Relaxed crystal structures

Sb (R-3m), relaxed in rev-vdW-DF2:
{"group": "R-3m", "cell": {"a": 4.368, "c": 11.368}, "sites": [["Sb", "6c", 0, 0, 0.2333]]}

Bi2Sb4Te9 (P-3m1), relaxed in rev-vdW-DF2:
{"group": "P-3m1", "cell": {"a": 4.353, "c": 30.558}, "sites": [["Te", "1a", 0, 0, 0], ["Sb", "2d", "1/3", "2/3", 0.0644], ["Te", "2d", "2/3", "1/3", 0.1201], ["Te", "2c", 0, 0, 0.2094], ["Bi", "2d", "1/3", "2/3", 0.2676], ["Te", "2d", "2/3", "1/3", 0.3356], ["Sb", "2c", 0, 0, 0.4], ["Te", "2d", "1/3", "2/3", 0.4554]]}

PbSb4Te7 (P-3m1), relaxed in rev-vdW-DF2:
{"group": "P-3m1", "cell": {"a": 4.365, "c": 23.997}, "sites": [["Pb", "1a", 0, 0, 0], ["Te", "2d", "1/3", "2/3", 0.0839], ["Sb", "2d", "2/3", "1/3", 0.1659], ["Te", "2c", 0, 0, 0.2358], ["Te", "2d", "1/3", "2/3", 0.3476], ["Sb", "2d", "2/3", "1/3", 0.4182], ["Te", "1b", 0, 0, 0.5]]}

SrSn2Sb2 (R-3m), relaxed in rev-vdW-DF2:
{"group": "R-3m", "cell": {"a": 4.508, "c": 27.792}, "sites": [["Sr", "3a", 0, 0, 0], ["Sn", "6c", 0, 0, 0.2053], ["Sb", "6c", 0, 0, 0.4086]]}
